Relaxed crystal structures

La2CdO4 (Pnma), relaxed in r2SCAN:
{"group": "Pnma", "cell": {"a": 11.602, "b": 3.819, "c": 11.598}, "sites": [["La", "4c", 0.1208, 0.25, 0.2173], ["La", "4c", 0.1054, 0.25, 0.598], ["Cd", "4c", 0.1581, 0.25, 0.9071], ["O", "4c", 0.024, 0.25, 0.4002], ["O", "4c", 0.0066, 0.25, 0.8138], ["O", "4c", 0.2584, 0.25, 0.0519], ["O", "4c", 0.2583, 0.25, 0.7502]]}

La2HgO4 (Pnma), relaxed in r2SCAN:
{"group": "Pnma", "cell": {"a": 11.594, "b": 3.839, "c": 11.56}, "sites": [["La", "4c", 0.1265, 0.25, 0.2231], ["La", "4c", 0.1058, 0.25, 0.598], ["Hg", "4c", 0.1394, 0.25, 0.9198], ["O", "4c", 0.0217, 0.25, 0.4004], ["O", "4c", 0.008, 0.25, 0.8068], ["O", "4c", 0.2582, 0.25, 0.0459], ["O", "4c", 0.2578, 0.25, 0.7462]]}

ZnSc2O4 (Pnma), relaxed in r2SCAN:
{"group": "Pnma", "cell": {"a": 10.204, "b": 3.188, "c": 10.272}, "sites": [["Sc", "4c", 0.143, 0.25, 0.216], ["Sc", "4c", 0.1083, 0.25, 0.5842], ["Zn", "4c", 0.1293, 0.25, 0.9209], ["O", "4c", 0.0276, 0.25, 0.3871], ["O", "4c", -0.0444, 0.25, 0.8719], ["O", "4c", 0.2655, 0.25, 0.0417], ["O", "4c", 0.2243, 0.25, 0.7568]]}

CdSc2O4 (Pnma), relaxed in r2SCAN:
{"group": "Pnma", "cell": {"a": 10.713, "b": 3.184, "c": 10.381}, "sites": [["Sc", "4c", 0.1618, 0.25, 0.2258], ["Sc", "4c", 0.0996, 0.25, 0.5888], ["Cd", "4c", 0.1193, 0.25, 0.9424], ["O", "4c", 0.0365, 0.25, 0.3851], ["O", "4c", -0.0704, 0.25, 0.8795], ["O", "4c", 0.2853, 0.25, 0.0556], ["O", "4c", 0.2168, 0.25, 0.7629]]}

MgSc2O4 (Pnma), relaxed in r2SCAN:
{"group": "Pnma", "cell": {"a": 10.48, "b": 3.149, "c": 9.852}, "sites": [["Sc", "4c", 0.1663, 0.25, 0.2277], ["Sc", "4c", 0.1024, 0.25, 0.5906], ["Mg", "4c", 0.1141, 0.25, 0.9519], ["O", "4c", 0.0339, 0.25, 0.3818], ["O", "4c", -0.0704, 0.25, 0.8996], ["O", "4c", 0.2797, 0.25, 0.0505], ["O", "4c", 0.2087, 0.25, 0.7769]]}
